Relaxed structures: MgS/ZnS on Zn0.5Mg0.5S(001)

Each layer is strained to the substrate's lattice, and an alloy is one quasirandom cell.

A superlattice of the two layers (6 Mg, 12 S and 6 Zn atoms), relaxed in r2SCAN:
24
Lattice="3.8954 0 0 0 3.8954 0 0 0 33.0844" pbc="T T T"
Mg 0 0 0.79
S 1.948 0 2.24
Mg 1.948 1.948 3.692
S 0 1.948 5.145
Mg 0 0 6.598
S 1.948 0 8.051
Mg 1.948 1.948 9.506
S 0 1.948 10.96
Mg 0 0 12.416
S 1.948 0 13.872
Mg 1.948 1.948 15.327
S 0 1.948 16.777
Zn 0 0 18.089
S 1.948 0 19.391
Zn 1.948 1.948 20.694
S 0 1.948 22
Zn 0 0 23.306
S 1.948 0 24.609
Zn 1.948 1.948 25.913
S 0 1.948 27.213
Zn 0 0 28.513
S 1.948 0 29.814
Zn 1.948 1.948 31.117
S 0 1.948 32.426
